Relaxed structures from a DFT study of H on C's site in SiC (P63mc)

They can include metastable forms and reference structures, such as a clean host or a free molecule. Learned potentials proposed many of the starting structures, and made any amorphous part.

A periodic cell (C47HSi48, charge +3), relaxed in r2SCAN:
96
Lattice="0 0 10.0772 9.2335 5.3309 0 0 10.6619 0" pbc="T T T"
C 1.542 2.652 1.877
C 4.614 2.665 1.885
C 3.071 5.337 1.878
C 6.164 5.345 1.873
C 1.515 8.005 1.875
C 4.615 7.996 1.885
C 7.689 7.972 1.874
C 3.067 10.672 1.877
C 6.155 10.653 1.878
C 9.232 10.662 1.885
C 7.709 13.328 1.874
H 0.104 10.711 2.091
Si 3.085 1.782 2.535
Si 4.593 4.432 2.53
Si 1.537 4.463 2.528
Si 3.09 7.102 2.529
Si 6.142 7.114 2.535
Si 4.632 9.762 2.528
Si 7.696 9.787 2.529
Si 6.133 12.424 2.53
Si 9.232 12.426 2.536
Si 0.003 1.958 2.592
Si 7.483 4.321 2.611
Si 1.692 9.689 2.59
C 3.08 1.779 4.417
C 1.538 4.44 4.413
C 4.614 4.443 4.414
C 7.69 4.44 4.421
C 3.074 7.108 4.413
C 6.149 7.11 4.416
C 9.232 7.105 4.421
C 1.535 9.774 4.421
C 4.614 9.774 4.412
C 7.693 9.771 4.413
C 6.154 12.437 4.413
C 9.232 12.433 4.417
Si 0 0 5.043
Si 1.56 2.675 5.048
Si 4.62 2.668 5.047
Si -0.001 5.323 5.046
Si 3.075 5.332 5.045
Si 1.536 7.973 5.048
Si 4.609 8 5.046
Si 7.672 8.006 5.048
Si 3.096 10.675 5.047
Si 6.154 10.659 5.045
Si 6.13 5.348 5.051
Si 7.696 13.297 5.051
C 1.539 2.671 6.927
C 4.616 2.665 6.928
C 0 5.331 6.927
C 3.077 5.331 6.927
C 6.15 5.328 6.928
C 9.232 5.33 6.933
C 1.543 7.994 6.928
C 4.616 7.997 6.927
C 7.695 8.001 6.927
C 3.083 10.659 6.927
C 6.156 10.661 6.927
C 7.689 13.324 6.929
Si 1.563 0.902 7.517
Si 7.672 6.233 7.518
Si 0.001 8.858 7.519
Si 6.149 3.55 7.554
Si 0.001 3.561 7.554
Si 3.084 3.56 7.557
Si 1.54 6.212 7.557
Si 4.609 6.224 7.557
Si 3.085 8.882 7.554
Si 6.15 8.889 7.556
Si 7.694 11.541 7.557
Si 4.625 11.553 7.557
C 0.001 3.56 9.45
C 6.15 3.551 9.448
C 3.083 8.883 9.449
C 1.558 0.9 9.453
C 3.077 3.555 9.453
C 1.539 6.224 9.452
C 4.619 6.219 9.452
C 7.679 6.228 9.454
C 6.159 8.883 9.451
C 4.617 11.549 9.452
C 7.695 11.553 9.452
C 9.232 14.199 9.454
Si 0.002 0.002 9.69
Si 1.534 2.688 10.061
Si 4.609 2.661 10.07
Si 0 5.338 10.071
Si 3.076 5.333 10.065
Si 6.138 5.316 10.057
Si 1.558 7.991 10.06
Si 4.623 7.993 10.07
Si 7.699 8.016 10.059
Si 3.095 10.648 10.061
Si 6.156 10.66 10.064
Si 7.672 13.321 10.057

A periodic cell (C47HSi48, charge +1), relaxed in r2SCAN:
96
Lattice="0 0 10.0772 9.2335 5.3309 0 0 10.6619 0" pbc="T T T"
Si 1.538 2.673 0.024
Si 4.62 2.668 0.007
Si 0.005 5.335 0.007
Si 3.071 5.339 0.006
Si 1.545 8.012 0.009
Si 4.622 7.999 0.006
Si 7.71 7.994 0.01
Si 3.084 10.658 0.023
Si 6.158 10.652 0.006
H 8.537 15.585 1.299
C 1.587 2.69 1.905
C 4.642 2.681 1.895
C 0.016 5.339 1.895
C 6.118 5.347 1.874
C 3.064 5.372 1.894
C 7.763 7.914 1.899
C 4.631 8.008 1.895
C 1.502 8.1 1.899
C 6.181 10.629 1.894
C 3.123 10.694 1.905
C 7.689 13.288 1.874
Si 3.118 1.802 2.535
Si 7.548 4.358 2.486
Si 1.549 4.46 2.536
Si 4.589 4.457 2.527
Si 0.011 7.121 2.527
Si 6.171 7.112 2.527
Si 3.072 7.159 2.529
Si 7.736 9.742 2.529
Si 4.636 9.774 2.536
Si 6.153 12.408 2.527
Si 0.138 1.727 2.595
Si 1.564 9.92 2.594
C 3.095 1.788 4.43
C 1.553 4.449 4.428
C 4.625 4.451 4.415
C 7.724 4.46 4.357
C 0.017 7.114 4.416
C 3.089 7.12 4.418
C 6.169 7.12 4.416
C 4.629 9.783 4.428
C 7.711 9.777 4.418
C 6.167 12.442 4.415
C 0.027 1.794 4.466
C 1.567 9.789 4.465
Si 0.022 0.013 5.048
Si 4.632 2.674 5.049
Si 0.015 5.335 5.047
Si 3.087 5.343 5.046
Si 6.162 5.348 5.022
Si 1.557 8.001 5.045
Si 4.627 8.008 5.047
Si 7.707 8.01 5.046
Si 6.17 10.664 5.047
Si 7.712 13.324 5.021
Si 1.566 2.679 5.07
Si 3.103 10.679 5.069
C 4.625 2.67 6.935
C 0.009 5.334 6.934
C 3.082 5.333 6.934
C 6.159 5.331 6.908
C 9.228 5.328 6.937
C 1.552 7.996 6.928
C 4.623 8.002 6.934
C 7.701 8.008 6.929
C 6.16 10.664 6.934
C 7.696 13.33 6.908
C 1.55 2.666 6.959
C 3.083 10.672 6.958
Si 6.163 3.558 7.549
Si 7.681 6.233 7.525
Si 0.005 8.865 7.524
Si 1.538 0.888 7.571
Si 0.008 3.559 7.57
Si 3.09 3.559 7.574
Si 1.546 6.224 7.567
Si 4.618 6.225 7.553
Si 3.086 8.889 7.569
Si 6.162 8.888 7.568
Si 7.7 11.548 7.553
Si 4.628 11.557 7.574
C 6.158 3.556 9.447
C 4.608 6.224 9.448
C 7.656 6.235 9.419
C 7.693 11.541 9.448
C 9.227 14.174 9.418
C 1.506 0.87 9.514
C 0.008 3.556 9.465
C 3.08 3.554 9.469
C 1.539 6.232 9.465
C 3.083 8.891 9.464
C 6.166 8.879 9.465
C 4.617 11.553 9.468
Si 9.154 15.946 9.882
Si 6.13 5.331 10.059
Si 7.681 13.305 10.059

A periodic cell (C47HSi48, charge -1), relaxed in r2SCAN:
96
Lattice="0 0 10.0772 9.2335 5.3309 0 0 10.6619 0" pbc="T T T"
Si 1.561 2.68 0.008
Si 4.63 2.682 0.011
Si 0.009 5.343 0.01
Si 6.172 5.346 0.014
Si 3.081 5.358 0.013
Si 1.526 8.044 0.009
Si 4.624 8.012 0.009
Si 7.715 7.985 0.004
Si 3.083 10.685 0.016
Si 6.166 10.665 0.014
Si 7.707 13.346 0.014
H 8.625 15.639 1.376
C 1.586 2.699 1.893
C 4.637 2.681 1.895
C 0.009 5.337 1.896
C 6.144 5.328 1.903
C 3.063 5.383 1.897
C 7.767 7.894 1.892
C 4.624 8.007 1.897
C 1.473 8.118 1.896
C 6.165 10.621 1.899
C 3.08 10.687 1.904
C 7.667 13.285 1.901
Si 0.155 1.613 2.501
Si 3.107 1.8 2.519
Si 1.545 4.456 2.523
Si 4.611 4.466 2.526
Si 6.174 7.088 2.525
Si 3.051 7.177 2.523
Si 7.732 9.723 2.522
Si 4.605 9.777 2.523
Si 6.156 12.412 2.527
Si 9.219 12.461 2.526
Si 1.411 9.981 2.57
Si 7.685 15.053 2.583
C 0.018 1.776 4.416
C 3.088 1.786 4.418
C 1.542 4.453 4.417
C 4.607 4.45 4.419
C 0 7.119 4.423
C 3.077 7.125 4.417
C 6.162 7.109 4.421
C 4.621 9.777 4.418
C 7.705 9.774 4.413
C 6.154 12.432 4.422
C 7.663 4.426 4.48
C 1.549 9.791 4.455
Si 1.545 2.672 5.038
Si 4.623 2.674 5.045
Si 0.006 5.34 5.043
Si 3.076 5.345 5.042
Si 9.225 5.333 5.05
Si 1.543 8.016 5.042
Si 4.623 8.004 5.043
Si 7.715 7.995 5.027
Si 3.086 10.671 5.048
Si 6.162 10.658 5.042
Si 6.143 5.329 5.056
Si 7.684 13.323 5.061
C 0.002 0.014 6.934
C 1.55 2.684 6.923
C 4.625 2.677 6.936
C 0.007 5.341 6.935
C 3.079 5.348 6.934
C 6.146 5.343 6.935
C 1.546 8.009 6.928
C 4.623 8.008 6.935
C 7.704 8.012 6.915
C 3.095 10.674 6.931
C 6.164 10.667 6.935
C 7.696 13.325 6.941
Si 1.556 0.906 7.545
Si 7.69 6.236 7.54
Si 0.01 3.561 7.559
Si 3.087 3.569 7.566
Si 6.165 3.567 7.567
Si 1.542 6.239 7.57
Si 4.62 6.234 7.573
Si 0.004 8.894 7.552
Si 3.083 8.9 7.564
Si 6.169 8.89 7.565
Si 4.627 11.562 7.572
Si 7.702 11.556 7.574
C 1.578 0.924 9.416
C 7.68 6.247 9.406
C 0.004 8.903 9.427
C 0.015 3.565 9.458
C 3.095 3.581 9.461
C 6.169 3.57 9.461
C 1.543 6.25 9.468
C 4.623 6.236 9.466
C 3.086 8.906 9.462
C 6.173 8.892 9.464
C 4.633 11.565 9.468
C 7.704 11.56 9.466
Si 0.012 0.059 10.018

A periodic cell (C47HSi48, charge -1, atomic moments summing to 0.9 μB), relaxed in r2SCAN:
96
Lattice="0 0 10.0772 9.2335 5.3309 0 0 10.6619 0" pbc="T T T"
Si 1.545 2.671 0.022
Si 4.627 2.679 0.014
Si 0.009 5.34 0.012
Si 3.083 5.342 0.014
Si 6.165 5.347 0.011
Si 1.541 8.014 0.017
Si 4.623 8.01 0.012
Si 7.704 7.999 0.016
Si 3.081 10.676 0.023
Si 6.162 10.671 0.014
Si 7.707 13.339 0.011
H 8.546 4.938 1.316
C 1.565 2.691 1.9
C 4.628 2.68 1.899
C 0.007 5.341 1.898
C 3.076 5.348 1.899
C 6.133 5.344 1.9
C 1.54 8.014 1.897
C 4.622 8.01 1.898
C 7.704 7.999 1.896
C 3.105 10.684 1.901
C 6.162 10.662 1.898
C 7.687 13.311 1.9
Si 0.044 1.688 2.516
Si 3.088 1.791 2.522
Si 7.677 4.439 2.527
Si 1.542 4.45 2.527
Si 4.61 4.457 2.526
Si 0.007 7.126 2.524
Si 3.076 7.132 2.524
Si 6.168 7.117 2.522
Si 4.617 9.784 2.527
Si 7.708 9.77 2.524
Si 1.477 9.866 2.518
Si 6.157 12.436 2.526
C 0.013 1.797 4.443
C 3.087 1.79 4.423
C 1.547 4.456 4.423
C 4.62 4.453 4.422
C 7.696 4.45 4.427
C 0.01 7.121 4.421
C 3.089 7.12 4.42
C 6.165 7.12 4.42
C 1.557 9.786 4.445
C 4.627 9.785 4.423
C 7.704 9.787 4.419
C 6.16 12.448 4.422
Si 0.014 0.015 5.037
Si 1.544 2.678 5.045
Si 4.622 2.676 5.047
Si 0.009 5.343 5.044
Si 3.084 5.345 5.045
Si 6.161 5.343 5.041
Si 1.554 8.015 5.039
Si 4.627 8.009 5.044
Si 7.712 8.01 5.038
Si 3.086 10.672 5.046
Si 6.165 10.671 5.045
Si 7.702 13.336 5.041
C 0.004 0.008 6.932
C 1.548 2.679 6.937
C 4.625 2.679 6.937
C 0.008 5.342 6.935
C 3.085 5.341 6.935
C 6.158 5.343 6.928
C 1.552 8.004 6.928
C 4.625 8.008 6.935
C 7.7 8.014 6.927
C 3.089 10.675 6.938
C 6.163 10.674 6.935
C 7.701 13.335 6.928
Si 1.546 0.9 7.562
Si 0.008 3.563 7.568
Si 3.085 3.565 7.572
Si 6.167 3.567 7.565
Si 1.547 6.232 7.568
Si 4.623 6.232 7.568
Si 7.697 6.237 7.551
Si 0.012 8.888 7.552
Si 3.086 8.898 7.568
Si 6.165 8.897 7.568
Si 4.626 11.563 7.572
Si 7.703 11.561 7.568
C 7.688 6.243 9.428
C 0.012 8.877 9.428
C 1.549 0.901 9.457
C 0.009 3.563 9.463
C 3.087 3.565 9.465
C 6.168 3.568 9.462
C 1.548 6.231 9.462
C 4.621 6.232 9.461
C 3.085 8.9 9.464
C 6.164 8.897 9.462
C 4.626 11.564 9.465
C 7.702 11.559 9.462
Si 9.226 5.333 10.045

A periodic cell (C47HSi48, charge -3), relaxed in r2SCAN:
96
Lattice="0 0 10.0772 9.2335 5.3309 0 0 10.6619 0" pbc="T T T"
Si 1.542 2.655 0.017
Si 4.622 2.674 0.007
Si 3.072 5.336 0.011
Si 6.163 5.348 0.011
Si 1.522 8.022 0.023
Si 4.611 8.005 0.006
Si 7.69 7.986 0.015
Si 3.07 10.678 0.009
Si 6.16 10.668 0.011
Si 9.232 10.662 0.009
Si 7.714 13.355 0.023
Si 9.225 5.409 0.182
H 0.037 9.814 1.607
C 1.541 2.662 1.884
C 3.066 5.321 1.894
C 6.111 5.337 1.888
C 1.556 7.995 1.904
C 4.612 7.996 1.891
C 7.692 7.988 1.885
C 3.116 10.663 1.885
C 6.168 10.659 1.894
C 9.232 10.663 1.892
C 4.622 13.326 1.89
C 7.685 13.335 1.902
Si 9.232 6.778 2.391
Si 3.063 1.772 2.501
Si 1.525 4.41 2.505
Si 4.612 4.443 2.511
Si 7.798 4.573 2.488
Si -0.001 7.131 2.512
Si 3.067 7.111 2.514
Si 6.165 7.103 2.502
Si 7.708 9.741 2.508
Si 4.614 9.774 2.509
Si 1.443 9.891 2.5
Si 6.171 12.445 2.513
C 1.534 4.441 4.409
C 4.609 4.438 4.411
C 7.676 4.432 4.443
C 3.081 7.101 4.415
C 6.156 7.102 4.409
C 9.232 7.1 4.411
C 1.556 9.76 4.444
C 4.624 9.768 4.41
C 7.697 9.771 4.41
C 3.075 12.432 4.409
C 6.152 12.433 4.414
C 9.232 12.442 4.418
Si -0.001 0 5.022
Si 1.514 2.65 5.015
Si 0 5.333 5.031
Si 3.073 5.325 5.032
Si 6.161 5.317 5.031
Si 1.546 8.006 5.038
Si 4.622 7.991 5.031
Si 7.719 7.981 5.016
Si 3.074 10.649 5.033
Si 6.161 10.657 5.031
Si 4.612 13.322 5.03
Si 7.687 13.34 5.037
C 0 0.001 6.927
C 1.54 2.67 6.916
C 4.617 2.667 6.924
C -0.001 5.332 6.926
C 3.074 5.332 6.925
C 6.146 5.334 6.923
C 1.539 7.992 6.931
C 4.616 7.998 6.925
C 7.691 8.001 6.915
C 3.086 10.663 6.924
C 6.158 10.663 6.924
C 7.695 13.324 6.931
Si 1.539 0.89 7.564
Si 0 3.548 7.557
Si 3.074 3.553 7.56
Si 6.161 3.56 7.56
Si 1.536 6.224 7.568
Si 4.617 6.221 7.562
Si 7.696 6.222 7.561
Si 0.001 8.897 7.578
Si 3.074 8.89 7.56
Si 6.16 8.884 7.56
Si 4.617 11.552 7.563
Si 7.697 11.556 7.567
C 1.562 0.906 9.426
C 7.67 6.241 9.422
C 0.002 8.907 9.448
C 0.001 3.556 9.453
C 3.084 3.565 9.451
C 6.159 3.564 9.456
C 1.537 6.228 9.46
C 4.607 6.228 9.453
C 3.077 8.894 9.455
C 6.151 8.896 9.451
C 4.627 11.559 9.454
C 7.697 11.559 9.458

A periodic cell (C47HSi48, charge -2, atomic moments summing to 0.4 μB), relaxed in r2SCAN:
96
Lattice="0 0 10.0772 9.2335 5.3309 0 0 10.6619 0" pbc="T T T"
Si 0.055 0.054 0.025
Si 1.556 2.672 0.015
Si 4.63 2.68 0.012
Si 0.011 5.339 0.011
Si 3.085 5.349 0.015
Si 6.184 5.348 0.022
Si 1.531 8.026 0.014
Si 4.623 8.013 0.01
Si 7.708 7.989 0.011
Si 3.082 10.684 0.017
Si 6.166 10.672 0.015
Si 7.717 13.355 0.022
H 8.559 4.958 1.358
C 1.558 2.68 1.896
C 4.625 2.676 1.895
C 0.003 5.332 1.897
C 6.13 5.334 1.911
C 3.065 5.351 1.898
C 1.518 8.028 1.894
C 4.614 8.008 1.896
C 7.705 7.973 1.891
C 6.157 10.649 1.897
C 3.086 10.679 1.898
C 7.677 13.308 1.91
Si 0.047 1.596 2.457
Si 3.084 1.788 2.514
Si 1.536 4.437 2.52
Si 4.606 4.457 2.522
Si 3.058 7.142 2.517
Si 6.162 7.103 2.52
Si 7.707 9.749 2.518
Si 4.601 9.783 2.52
Si 1.389 9.907 2.478
Si 6.156 12.43 2.521
Si 9.226 12.456 2.521
Si 7.711 15.109 2.581
C 0.009 1.783 4.413
C 3.082 1.786 4.416
C 4.609 4.45 4.42
C 1.539 4.454 4.416
C -0.001 7.12 4.421
C 3.08 7.119 4.415
C 6.16 7.112 4.42
C 1.545 9.785 4.423
C 4.621 9.778 4.416
C 7.699 9.78 4.414
C 6.152 12.438 4.419
C 7.666 4.432 4.478
Si -0.001 0.006 5.032
Si 1.531 2.67 5.028
Si 4.618 2.673 5.041
Si 0.003 5.342 5.039
Si 3.076 5.343 5.04
Si 1.546 8.022 5.03
Si 4.622 8.004 5.039
Si 7.717 7.998 5.025
Si 3.074 10.662 5.031
Si 6.16 10.664 5.04
Si 6.147 5.331 5.054
Si 7.685 13.33 5.056
C 0.006 0.012 6.927
C 1.548 2.683 6.919
C 4.624 2.677 6.934
C 0.005 5.341 6.932
C 3.082 5.345 6.933
C 6.151 5.344 6.937
C 1.547 8.005 6.922
C 4.622 8.007 6.933
C 7.702 8.011 6.917
C 3.092 10.671 6.92
C 6.163 10.671 6.933
C 7.699 13.328 6.939
Si 1.554 0.905 7.546
Si 0.008 3.56 7.56
Si 3.083 3.565 7.566
Si 6.167 3.567 7.568
Si 1.543 6.236 7.566
Si 4.624 6.233 7.574
Si 7.701 6.234 7.555
Si 0.009 8.897 7.56
Si 3.081 8.899 7.561
Si 6.167 8.892 7.564
Si 4.622 11.56 7.567
Si 7.704 11.56 7.574
C 1.59 0.926 9.409
C 7.7 6.242 9.423
C 0.015 8.899 9.431
C 0.013 3.563 9.458
C 3.094 3.576 9.46
C 6.171 3.57 9.464
C 1.549 6.236 9.46
C 4.628 6.235 9.466
C 3.085 8.902 9.459
C 6.168 8.898 9.458
C 4.635 11.565 9.461
C 7.707 11.564 9.466

A periodic cell (C47HSi48, atomic moments summing to 0.4 μB), relaxed in r2SCAN:
96
Lattice="0 0 10.0772 9.2335 5.3309 0 0 10.6619 0" pbc="T T T"
Si 1.55 2.671 0.013
Si 4.626 2.671 0.007
Si 0.007 5.335 0.006
Si 3.075 5.343 0.008
Si 1.536 8.022 0.006
Si 4.623 8.001 0.006
Si 7.714 7.982 0.005
Si 3.086 10.67 0.013
Si 6.164 10.654 0.008
H 8.59 15.617 1.345
C 1.581 2.685 1.898
C 4.639 2.679 1.894
C 0.011 5.336 1.895
C 6.118 5.336 1.887
C 3.058 5.371 1.895
C 7.765 7.897 1.894
C 4.626 8.004 1.894
C 1.488 8.109 1.896
C 6.175 10.623 1.895
C 3.112 10.69 1.898
C 7.678 13.29 1.887
Si 3.114 1.799 2.524
Si 1.543 4.453 2.527
Si 4.595 4.459 2.525
Si 6.17 7.097 2.525
Si 3.06 7.164 2.524
Si 7.734 9.73 2.524
Si 4.625 9.772 2.528
Si 6.157 12.41 2.525
Si 9.23 12.457 2.525
Si 7.602 15.048 2.534
Si 0.142 1.666 2.566
Si 1.511 9.952 2.569
C 0.022 1.783 4.449
C 3.091 1.785 4.421
C 1.546 4.448 4.42
C 4.614 4.448 4.417
C 7.691 4.44 4.423
C 0.007 7.114 4.418
C 3.082 7.121 4.415
C 6.164 7.111 4.417
C 4.625 9.777 4.42
C 7.707 9.771 4.415
C 6.159 12.434 4.417
C 1.554 9.79 4.451
Si 4.627 2.671 5.046
Si 0.009 5.335 5.043
Si 3.08 5.342 5.043
Si 6.151 5.335 5.04
Si 1.549 8.007 5.039
Si 4.624 8.003 5.043
Si 7.708 8 5.039
Si 6.166 10.659 5.043
Si 7.696 13.321 5.041
Si 0.006 0.004 5.052
Si 1.556 2.674 5.055
Si 3.094 10.673 5.055
C -0.001 0 6.936
C 1.551 2.672 6.94
C 4.625 2.67 6.934
C 0.008 5.334 6.933
C 3.081 5.338 6.932
C 6.152 5.333 6.923
C 1.55 7.999 6.923
C 4.623 8.002 6.933
C 7.703 8.005 6.923
C 3.09 10.669 6.94
C 6.163 10.661 6.932
C 7.695 13.323 6.923
Si 7.687 6.229 7.535
Si 0.005 8.873 7.535
Si 1.548 0.894 7.557
Si 0.009 3.557 7.564
Si 3.088 3.561 7.57
Si 6.164 3.558 7.558
Si 1.544 6.228 7.567
Si 4.619 6.226 7.563
Si 3.085 8.891 7.564
Si 6.166 8.885 7.566
Si 7.701 11.548 7.563
Si 4.628 11.556 7.57
C 7.673 6.232 9.413
C 0 8.862 9.414
C 1.545 0.892 9.458
C 0.012 3.556 9.461
C 3.088 3.562 9.464
C 6.164 3.559 9.454
C 1.542 6.236 9.465
C 4.615 6.226 9.456
C 3.085 8.895 9.461
C 6.171 8.88 9.464
C 7.698 11.546 9.457
C 4.628 11.555 9.464
Si 9.204 5.317 9.958
Si 6.151 5.335 10.074
Si 7.696 13.322 10.074

A periodic cell (C47HSi48, charge +2, atomic moments summing to 0.4 μB), relaxed in r2SCAN:
96
Lattice="0 0 10.0772 9.2335 5.3309 0 0 10.6619 0" pbc="T T T"
Si 1.535 2.678 0.003
Si 4.614 2.664 0
Si 0.001 5.337 0
Si 4.622 7.995 0
Si 3.086 10.653 0.003
H 8.756 15.712 1.492
C 1.573 2.682 1.891
C 4.628 2.672 1.891
C 0.011 5.338 1.891
C 6.134 5.346 1.87
C 3.074 5.353 1.885
C 1.52 8.039 1.886
C 4.627 8.003 1.891
C 7.72 7.96 1.886
C 6.169 10.647 1.885
C 3.108 10.685 1.89
C 7.696 13.301 1.871
Si 3.102 1.792 2.54
Si 4.598 4.444 2.527
Si 7.547 4.357 2.509
Si 1.548 4.471 2.536
Si 0.004 7.11 2.533
Si 3.093 7.122 2.532
Si 6.158 7.111 2.532
Si 4.645 9.768 2.536
Si 7.714 9.779 2.532
Si 6.146 12.421 2.527
Si 0.058 1.929 2.614
Si 1.7 9.748 2.613
C 3.087 1.783 4.427
C 1.55 4.447 4.423
C 4.623 4.447 4.413
C 7.718 4.456 4.369
C 0.011 7.109 4.417
C 3.086 7.115 4.418
C 6.162 7.118 4.417
C 4.625 9.781 4.423
C 7.704 9.778 4.418
C 6.162 12.442 4.413
C 0.014 1.794 4.452
C 1.56 9.779 4.452
Si 0.013 0.008 5.039
Si 4.628 2.672 5.048
Si 0.01 5.331 5.05
Si 3.087 5.338 5.048
Si 6.154 5.346 5.028
Si 4.622 8.006 5.05
Si 6.166 10.666 5.049
Si 7.707 13.319 5.029
Si 1.569 2.682 5.069
Si 1.55 7.982 5.055
Si 7.687 8.013 5.055
Si 3.106 10.68 5.069
C 4.62 2.667 6.931
C 0.006 5.332 6.933
C 3.08 5.332 6.932
C 6.158 5.328 6.913
C 9.23 5.329 6.927
C 1.546 7.997 6.934
C 4.621 8.001 6.933
C 7.698 8.002 6.934
C 6.157 10.664 6.932
C 7.694 13.331 6.914
C 1.545 2.665 6.951
C 3.08 10.668 6.951
Si 7.682 6.227 7.528
Si 0.001 8.869 7.528
Si 1.539 0.889 7.56
Si 0.004 3.56 7.565
Si 3.088 3.559 7.567
Si 6.156 3.554 7.55
Si 1.544 6.218 7.564
Si 4.616 6.223 7.551
Si 3.086 8.885 7.565
Si 6.157 8.889 7.564
Si 7.697 11.547 7.552
Si 4.626 11.556 7.567
C 6.153 3.552 9.447
C 4.611 6.222 9.446
C 7.664 6.229 9.439
C 7.693 11.544 9.447
C 9.226 14.184 9.438
C 1.518 0.877 9.501
C 0.004 3.559 9.46
C 3.077 3.552 9.462
C 1.539 6.226 9.46
C 3.084 8.886 9.46
C 6.161 8.882 9.46
C 4.614 11.551 9.462
Si 9.177 5.298 9.879
Si 3.074 5.334 10.072
Si 6.129 5.324 10.056
Si 1.55 8 10.068
Si 7.703 8.005 10.069
Si 6.156 10.657 10.072
Si 7.675 13.308 10.056

A periodic cell (C47HSi48, charge +3), relaxed in r2SCAN:
96
Lattice="0 0 10.0772 9.2335 5.3309 0 0 10.6619 0" pbc="T T T"
C 1.547 2.669 1.888
C 4.616 2.665 1.88
C 0.002 5.332 1.88
C 3.078 5.33 1.88
C 6.155 5.33 1.879
C 1.538 7.999 1.878
C 4.619 7.996 1.878
C 7.686 8 1.883
C 0 10.65 1.883
C 3.081 10.661 1.879
C 6.159 10.659 1.878
C 7.696 13.329 1.879
Si 9.23 7.104 2.193
Si 4.614 4.441 2.503
Si 7.676 4.433 2.496
Si 1.538 4.46 2.494
Si -0.001 7.111 2.505
Si 3.077 7.11 2.498
Si 6.139 7.097 2.495
Si 1.555 9.766 2.494
Si 4.621 9.77 2.504
Si 7.697 9.789 2.494
Si 3.094 12.428 2.494
Si 6.157 12.436 2.498
C 1.531 4.444 4.395
C 4.622 4.445 4.403
C 7.688 4.447 4.395
C 0.001 7.103 4.403
C 3.077 7.116 4.396
C 6.157 7.098 4.395
C 1.541 9.792 4.394
C 4.613 9.776 4.403
C 7.713 9.765 4.394
C 3.076 12.429 4.395
C 6.162 12.432 4.396
H 9.097 7.005 4.54
Si 0.001 5.341 5.048
Si 6.149 5.326 5.047
Si 3.107 5.352 5.042
Si 1.536 7.977 5.041
Si 4.595 8.011 5.04
Si 3.087 10.655 5.046
Si 6.137 10.669 5.041
Si 4.65 13.34 5.042
Si 7.697 13.302 5.04
Si 1.787 2.807 5.134
Si 7.514 8.091 5.105
Si 9.226 15.799 5.101
C 0.001 0.013 6.92
C 1.534 2.661 6.925
C 0.003 5.335 6.919
C 3.082 5.335 6.919
C 6.155 5.33 6.92
C 1.541 7.997 6.918
C 4.617 7.997 6.918
C 7.707 7.99 6.92
C 3.083 10.661 6.918
C 6.158 10.663 6.917
C 4.623 13.327 6.919
C 7.695 13.326 6.918
Si 0.001 3.576 7.551
Si 3.115 3.574 7.569
Si 1.544 6.222 7.558
Si 4.621 6.225 7.559
Si 7.68 6.21 7.553
Si 0.002 8.859 7.558
Si 3.079 8.884 7.557
Si 6.134 8.899 7.559
Si 1.558 11.537 7.551
Si 7.696 11.55 7.558
Si 4.621 11.551 7.558
Si 6.162 14.215 7.558
C 0.003 3.556 9.438
C 6.158 3.555 9.446
C 1.541 6.221 9.445
C 4.619 6.221 9.446
C 7.695 6.218 9.438
C 0.001 8.881 9.445
C 3.08 8.886 9.445
C 6.155 8.887 9.446
C 1.544 11.549 9.438
C 4.62 11.551 9.445
C 7.698 11.551 9.445
C 3.084 3.557 9.452
Si 1.546 2.668 10.025
Si 7.689 8 10.023
Si 0.001 10.653 10.023
Si 0.002 5.34 10.064
Si 3.079 5.341 10.069
Si 6.149 5.327 10.064
Si 1.546 7.995 10.067
Si 4.612 7.994 10.067
Si 3.088 10.657 10.064
Si 6.158 10.669 10.067
Si 4.627 13.322 10.069
Si 7.689 13.324 10.068

A periodic cell (C47HSi48, charge +1), relaxed in r2SCAN:
96
Lattice="0 0 10.0772 9.2335 5.3309 0 0 10.6619 0" pbc="T T T"
Si 0.02 0.026 0.004
Si 7.728 8 0.003
C 1.631 2.718 1.809
C 0.031 0.045 1.922
C 0.016 5.343 1.867
C 6.178 5.344 1.881
C 3.112 5.357 1.852
C 1.557 8.014 1.884
C 4.645 8.008 1.875
C 7.749 8.002 1.919
C 3.097 10.668 1.867
C 6.18 10.668 1.883
C 4.657 13.344 1.853
C 7.719 13.345 1.876
Si 0.15 1.867 2.521
Si 1.577 4.483 2.465
Si 4.635 4.454 2.492
Si 7.714 4.459 2.507
Si 0.016 7.118 2.501
Si 3.099 7.127 2.496
Si 6.181 7.117 2.505
Si 1.554 9.793 2.51
Si 4.634 9.782 2.501
Si 7.719 9.777 2.51
Si 6.182 12.447 2.496
Si 3.132 12.45 2.465
C 4.613 4.441 4.389
C 1.556 4.482 4.356
C 3.067 7.13 4.394
C 6.114 7.094 4.4
C 7.722 9.718 4.413
C 1.504 9.825 4.413
C 4.611 9.772 4.399
C 3.118 12.433 4.355
C 6.167 12.415 4.393
C 9.229 12.434 4.4
C 7.658 15.069 4.402
Si 1.564 2.683 4.854
Si 0.017 5.324 5.025
Si 3.082 5.344 5.012
Si 6.131 5.316 5.036
H 8.523 6.68 4.99
Si 1.522 7.997 5.037
Si 4.585 8.008 5.034
Si 6.148 10.648 5.035
Si 3.079 10.679 5.025
Si 4.629 13.324 5.012
Si 7.688 13.292 5.035
Si 7.534 7.997 5.128
Si 9.149 15.842 5.134
C 1.494 2.638 6.813
C 0.004 5.329 6.907
C 3.076 5.334 6.893
C 6.154 5.329 6.917
C 1.534 7.998 6.919
C 4.612 7.999 6.919
C 3.079 10.664 6.907
C 6.157 10.655 6.918
C 4.619 13.322 6.893
C 7.695 13.319 6.92
C 7.674 7.995 6.959
C 9.221 15.971 6.964
Si 3.071 3.548 7.486
Si 0.002 3.555 7.526
Si 1.543 6.218 7.542
Si 4.615 6.219 7.545
Si 3.075 8.888 7.549
Si 1.541 11.548 7.526
Si 7.697 11.544 7.549
Si 4.619 11.552 7.542
Si 6.155 14.212 7.545
Si 7.681 6.21 7.581
Si 0 8.861 7.583
Si 6.137 8.894 7.581
C 1.555 0.903 9.424
C 0.022 3.559 9.424
C 3.096 3.563 9.387
C 1.551 6.23 9.435
C 4.634 6.228 9.434
C 3.091 8.891 9.44
C 4.633 11.554 9.434
C 7.708 11.557 9.44
C 6.173 14.224 9.434
C 7.707 6.226 9.463
C 0.013 8.897 9.469
C 6.175 8.889 9.467
Si 1.572 2.684 10.023
Si 3.094 5.339 10.04
Si 4.633 13.336 10.04
Si 0.013 5.338 10.055
Si 6.165 5.336 10.069
Si 1.555 8.004 10.072
Si 4.629 8.002 10.068
Si 3.091 10.668 10.054
Si 6.171 10.671 10.071
Si 7.705 13.333 10.069
